Relaxed structures: Cu3Al with Co on 4 of 18 Cu sites

The cell and atoms relaxed within their starting symmetry. The learned potential PET-MAD chose the sites of any additives.

The crystal (Al6Co4Cu14), relaxed in r2SCAN:
{"group": "P-1", "cell": {"a": 5.96, "b": 6.776, "c": 8.026, "alpha": 78.25, "beta": 88.78, "gamma": 64.79}, "sites": [["Al", "2i", 0.0306, 0.483, 0.7711], ["Al", "2i", 0.2881, 0.857, 0.8952], ["Al", "2i", 0.3727, 0.8184, 0.4298], ["Co", "2i", 0.121, 0.8134, 0.181], ["Co", "2i", 0.386, 0.1847, 0.318], ["Cu", "2i", 0.0477, 0.8503, 0.6438], ["Cu", "2i", 0.1303, 0.1851, 0.0706], ["Cu", "2i", 0.2037, 0.1489, 0.6045], ["Cu", "2i", 0.2073, 0.523, 0.48], ["Cu", "2i", 0.2958, 0.4764, 0.0193], ["Cu", "2i", 0.4508, 0.1504, 0.8562], ["Cu", "2i", 0.4646, 0.5175, 0.7296]]}
